Relaxed structures from a DFT study of CHC adsorbed on Si/Ti-terminated C54-TiSi2(131) (axes a < b < c)

They can include metastable forms and reference structures, such as a clean host or a free molecule. Learned potentials proposed many of the starting structures, and made any amorphous part.

A slab (C2HSi48Ti24), relaxed in rev-vdW-DF2 with the first 36 atoms held:
75
Lattice="11.2998 0 0 -0.3276 9.7828 0 0 0 22.5" pbc="T T F"
Ti 2.534 0.134 6.02
Si -0.004 1.211 6
Si 8.731 2.317 6.04
Ti 6.192 3.394 6.02
Si 3.653 4.472 6
Si 1.088 5.578 6.04
Ti 9.849 6.655 6.02
Si 7.311 7.733 6
Si 4.746 8.839 6.04
Si 6.667 0.95 6.576
Si 4.103 2.057 6.615
Ti 1.564 3.134 6.596
Si 10.325 4.211 6.576
Si 7.76 5.317 6.615
Ti 5.221 6.395 6.596
Si 2.682 7.472 6.576
Si 0.117 8.578 6.615
Ti 8.879 9.656 6.596
Si 4.083 0.167 8.302
Si 1.518 1.274 8.342
Ti 10.279 2.351 8.322
Si 7.74 3.428 8.302
Si 5.175 4.535 8.342
Ti 2.636 5.612 8.322
Si 0.098 6.689 8.302
Si 8.832 7.796 8.342
Ti 6.294 8.873 8.322
Si 8.189 1.013 8.918
Ti 5.651 2.09 8.898
Si 3.112 3.168 8.878
Si 0.547 4.274 8.918
Ti 9.308 5.351 8.898
Si 6.769 6.428 8.878
Si 4.204 7.535 8.918
Ti 1.666 8.612 8.898
Si 10.427 9.69 8.878
Si 0.507 2.388 10.632
Si 4.183 5.639 10.613
Si 1.653 6.74 10.617
Ti 10.364 7.833 10.646
Si 7.812 8.919 10.584
Si 5.601 0.268 10.694
Ti 3.044 1.333 10.685
Si 9.248 3.526 10.699
Ti 6.705 4.586 10.672
Si 7.223 2.15 11.193
Ti 2.086 4.292 11.218
Si 10.899 5.41 11.194
Ti 5.744 7.565 11.221
Si 3.261 8.667 11.169
Ti 9.735 1.034 11.274
Si 4.618 3.255 11.28
Si 8.256 6.532 11.254
Si 0.628 9.759 11.255
Si 0.777 7.716 12.842
Ti 7.137 0.264 12.893
Ti 10.773 3.569 12.911
Si 8.32 4.555 12.934
Ti 3.157 6.782 12.872
Si 9.171 8.93 12.892
Si 4.672 1.283 12.964
Si 1.985 2.48 13.011
Si 5.655 5.716 12.96
Ti 2.209 9.753 13.422
Si 11.235 1.178 13.502
Si 8.66 2.175 13.534
Ti 6.191 3.268 13.47
Si 3.619 4.298 13.488
Ti 9.892 6.597 13.47
Si 7.222 7.574 13.529
Si 4.722 8.655 13.514
Si 1.157 5.309 13.605
C 10.636 8.278 14.199
C 0.101 9.453 14.506
H 0.659 9.493 15.467

A slab (C2HSi48Ti24), relaxed in rev-vdW-DF2 with the first 36 atoms held:
75
Lattice="11.2998 0 0 -0.3276 9.7828 0 0 0 22.5" pbc="T T F"
Ti 2.534 0.134 6.02
Si -0.004 1.211 6
Si 8.731 2.317 6.04
Ti 6.192 3.394 6.02
Si 3.653 4.472 6
Si 1.088 5.578 6.04
Ti 9.849 6.655 6.02
Si 7.311 7.733 6
Si 4.746 8.839 6.04
Si 6.667 0.95 6.576
Si 4.103 2.057 6.615
Ti 1.564 3.134 6.596
Si 10.325 4.211 6.576
Si 7.76 5.317 6.615
Ti 5.221 6.395 6.596
Si 2.682 7.472 6.576
Si 0.117 8.578 6.615
Ti 8.879 9.656 6.596
Si 4.083 0.167 8.302
Si 1.518 1.274 8.342
Ti 10.279 2.351 8.322
Si 7.74 3.428 8.302
Si 5.175 4.535 8.342
Ti 2.636 5.612 8.322
Si 0.098 6.689 8.302
Si 8.832 7.796 8.342
Ti 6.294 8.873 8.322
Si 8.189 1.013 8.918
Ti 5.651 2.09 8.898
Si 3.112 3.168 8.878
Si 0.547 4.274 8.918
Ti 9.308 5.351 8.898
Si 6.769 6.428 8.878
Si 4.204 7.535 8.918
Ti 1.666 8.612 8.898
Si 10.427 9.69 8.878
Si 0.519 2.397 10.63
Si 4.19 5.647 10.599
Si 7.829 8.901 10.613
Si 5.595 0.263 10.685
Ti 3.045 1.337 10.684
Si 9.267 3.511 10.675
Ti 6.715 4.573 10.655
Si 1.603 6.781 10.67
Ti 10.347 7.848 10.66
Ti 9.728 1.033 11.199
Si 7.229 2.142 11.182
Ti 2.092 4.325 11.225
Si 10.885 5.416 11.187
Si 3.212 8.661 11.151
Si 0.939 -0.001 11.275
Si 4.613 3.27 11.289
Si 8.25 6.519 11.288
Ti 5.729 7.576 11.264
Ti 7.163 0.276 12.872
Si 4.676 1.337 12.935
Ti 10.793 3.543 12.891
Si 8.343 4.521 12.87
Si 5.679 5.665 12.907
Ti 3.187 6.803 12.92
Si 1.993 2.497 12.973
Si 0.666 7.828 13.028
Si 9.304 8.995 12.994
Ti 2.545 0.003 13.419
Ti 9.848 6.517 13.429
Si 11.241 1.046 13.473
Si 8.77 2.086 13.53
Ti 6.232 3.256 13.473
Si 3.629 4.311 13.522
Si 1.074 5.412 13.505
Si 7.354 7.573 13.491
Si 4.843 8.739 13.557
C 3.405 8.306 14.489
C 2.083 7.953 14.6
H 1.581 7.523 15.472

A slab (C2HSi48Ti24), relaxed in rev-vdW-DF2 with the first 36 atoms held:
75
Lattice="11.2998 0 0 -0.3276 9.7828 0 0 0 22.5" pbc="T T F"
Ti 2.534 0.134 6.02
Si -0.004 1.211 6
Si 8.731 2.317 6.04
Ti 6.192 3.394 6.02
Si 3.653 4.472 6
Si 1.088 5.578 6.04
Ti 9.849 6.655 6.02
Si 7.311 7.733 6
Si 4.746 8.839 6.04
Si 6.667 0.95 6.576
Si 4.103 2.057 6.615
Ti 1.564 3.134 6.596
Si 10.325 4.211 6.576
Si 7.76 5.317 6.615
Ti 5.221 6.395 6.596
Si 2.682 7.472 6.576
Si 0.117 8.578 6.615
Ti 8.879 9.656 6.596
Si 4.083 0.167 8.302
Si 1.518 1.274 8.342
Ti 10.279 2.351 8.322
Si 7.74 3.428 8.302
Si 5.175 4.535 8.342
Ti 2.636 5.612 8.322
Si 0.098 6.689 8.302
Si 8.832 7.796 8.342
Ti 6.294 8.873 8.322
Si 8.189 1.013 8.918
Ti 5.651 2.09 8.898
Si 3.112 3.168 8.878
Si 0.547 4.274 8.918
Ti 9.308 5.351 8.898
Si 6.769 6.428 8.878
Si 4.204 7.535 8.918
Ti 1.666 8.612 8.898
Si 10.427 9.69 8.878
Si 0.514 2.379 10.613
Si 4.177 5.658 10.63
Si 7.847 8.908 10.598
Si 5.588 0.259 10.669
Ti 3.032 1.327 10.66
Si 9.252 3.523 10.685
Ti 6.702 4.596 10.683
Si 1.624 6.772 10.675
Ti 10.372 7.834 10.654
Si 7.197 2.139 11.152
Ti 2.086 4.294 11.199
Si 10.886 5.402 11.182
Ti 5.749 7.586 11.227
Si 3.243 8.677 11.186
Ti 9.714 1.054 11.264
Si 4.597 3.26 11.274
Si 8.27 6.531 11.289
Si 0.607 9.78 11.288
Ti 7.171 0.281 12.921
Ti 10.82 3.536 12.872
Si 8.333 4.596 12.934
Ti 3.151 6.803 12.89
Si 0.7 7.782 12.87
Si 9.335 8.926 12.905
Si 4.65 1.308 13.03
Si 1.989 2.473 12.994
Si 5.652 5.756 12.972
Ti 6.202 3.264 13.419
Ti 2.205 9.778 13.428
Si 0.039 1.051 13.49
Si 3.599 4.307 13.473
Si 1.127 5.348 13.53
Ti 9.888 6.517 13.473
Si 7.288 7.572 13.523
Si 4.728 8.676 13.504
Si 8.827 2.216 13.558
C 7.388 1.783 14.488
C 6.066 1.427 14.598
H 5.564 1.002 15.472

A slab (C2HSi48Ti24), relaxed in rev-vdW-DF2 with the first 36 atoms held:
75
Lattice="11.2998 0 0 -0.3276 9.7828 0 0 0 22.5" pbc="T T F"
Ti 2.534 0.134 6.02
Si -0.004 1.211 6
Si 8.731 2.317 6.04
Ti 6.192 3.394 6.02
Si 3.653 4.472 6
Si 1.088 5.578 6.04
Ti 9.849 6.655 6.02
Si 7.311 7.733 6
Si 4.746 8.839 6.04
Si 6.667 0.95 6.576
Si 4.103 2.057 6.615
Ti 1.564 3.134 6.596
Si 10.325 4.211 6.576
Si 7.76 5.317 6.615
Ti 5.221 6.395 6.596
Si 2.682 7.472 6.576
Si 0.117 8.578 6.615
Ti 8.879 9.656 6.596
Si 4.083 0.167 8.302
Si 1.518 1.274 8.342
Ti 10.279 2.351 8.322
Si 7.74 3.428 8.302
Si 5.175 4.535 8.342
Ti 2.636 5.612 8.322
Si 0.098 6.689 8.302
Si 8.832 7.796 8.342
Ti 6.294 8.873 8.322
Si 8.189 1.013 8.918
Ti 5.651 2.09 8.898
Si 3.112 3.168 8.878
Si 0.547 4.274 8.918
Ti 9.308 5.351 8.898
Si 6.769 6.428 8.878
Si 4.204 7.535 8.918
Ti 1.666 8.612 8.898
Si 10.427 9.69 8.878
Si 0.518 2.401 10.617
Si 4.197 5.665 10.631
Si 7.818 8.902 10.632
Si 5.584 0.261 10.689
Ti 3.029 1.338 10.652
Si 9.264 3.509 10.674
Ti 6.714 4.569 10.676
Si 1.617 6.767 10.664
Ti 10.36 7.84 10.651
Ti 9.749 1.037 11.176
Si 7.226 2.112 11.179
Ti 2.105 4.308 11.204
Si 10.883 5.408 11.173
Si 3.196 8.675 11.173
Si 0.936 0.001 11.255
Si 4.624 3.254 11.275
Si 8.266 6.509 11.277
Ti 5.718 7.59 11.38
Ti 7.155 0.285 12.943
Si 4.537 1.322 12.866
Ti 10.816 3.558 12.874
Si 8.345 4.518 12.916
Ti 3.166 6.811 12.894
Si 0.688 7.787 12.873
Si 9.359 8.996 12.942
Si 1.997 2.494 12.997
Si 5.641 5.639 13.018
Ti 2.471 0.008 13.424
Ti 9.88 6.498 13.443
Si 7.431 7.503 13.431
Si -0.027 1.077 13.462
Si 8.831 2.112 13.462
Ti 6.234 3.099 13.535
Si 1.125 5.381 13.526
Si 3.566 4.329 13.556
Si 4.575 8.793 13.687
C 5.933 1.371 14.5
C 5.937 0.054 14.919
H 6.031 9.499 15.872

A slab (C2HSi48Ti24), relaxed in rev-vdW-DF2 with the first 36 atoms held:
75
Lattice="11.2998 0 0 -0.3276 9.7828 0 0 0 22.5" pbc="T T F"
Ti 2.534 0.134 6.02
Si -0.004 1.211 6
Si 8.731 2.317 6.04
Ti 6.192 3.394 6.02
Si 3.653 4.472 6
Si 1.088 5.578 6.04
Ti 9.849 6.655 6.02
Si 7.311 7.733 6
Si 4.746 8.839 6.04
Si 6.667 0.95 6.576
Si 4.103 2.057 6.615
Ti 1.564 3.134 6.596
Si 10.325 4.211 6.576
Si 7.76 5.317 6.615
Ti 5.221 6.395 6.596
Si 2.682 7.472 6.576
Si 0.117 8.578 6.615
Ti 8.879 9.656 6.596
Si 4.083 0.167 8.302
Si 1.518 1.274 8.342
Ti 10.279 2.351 8.322
Si 7.74 3.428 8.302
Si 5.175 4.535 8.342
Ti 2.636 5.612 8.322
Si 0.098 6.689 8.302
Si 8.832 7.796 8.342
Ti 6.294 8.873 8.322
Si 8.189 1.013 8.918
Ti 5.651 2.09 8.898
Si 3.112 3.168 8.878
Si 0.547 4.274 8.918
Ti 9.308 5.351 8.898
Si 6.769 6.428 8.878
Si 4.204 7.535 8.918
Ti 1.666 8.612 8.898
Si 10.427 9.69 8.878
Ti 3.035 1.322 10.646
Si 0.531 2.392 10.62
Si 4.147 5.694 10.603
Si 5.633 0.23 10.665
Si 9.265 3.512 10.688
Ti 6.731 4.582 10.652
Si 1.59 6.789 10.687
Ti 10.344 7.868 10.714
Si 7.82 8.922 10.659
Ti 9.759 1.039 11.176
Si 7.239 2.126 11.19
Si 4.596 3.354 11.178
Ti 2.087 4.312 11.217
Si 10.879 5.415 11.195
Ti 5.744 7.552 11.22
Si 3.253 8.648 11.187
Si 0.959 0.003 11.304
Si 8.252 6.516 11.294
Si 4.574 1.462 12.638
Ti 10.812 3.52 12.875
Si 5.627 5.67 12.916
Ti 3.134 6.762 12.874
Si 0.707 7.815 12.942
Si 2.01 2.451 13.01
Si 8.348 4.54 12.961
Si 9.23 9.037 13.017
Ti 6.971 0.329 13.054
Ti 6.204 3.2 13.41
Si 11.261 1.044 13.514
Si 8.8 2.073 13.5
Si 3.594 4.317 13.521
Si 1.064 5.388 13.521
Ti 9.851 6.545 13.462
Si 7.263 7.537 13.54
Ti 2.386 9.738 13.484
Si 4.876 8.232 13.867
C 4.833 0.274 14.1
C 5.584 1.474 14.393
H 5.579 1.961 15.399
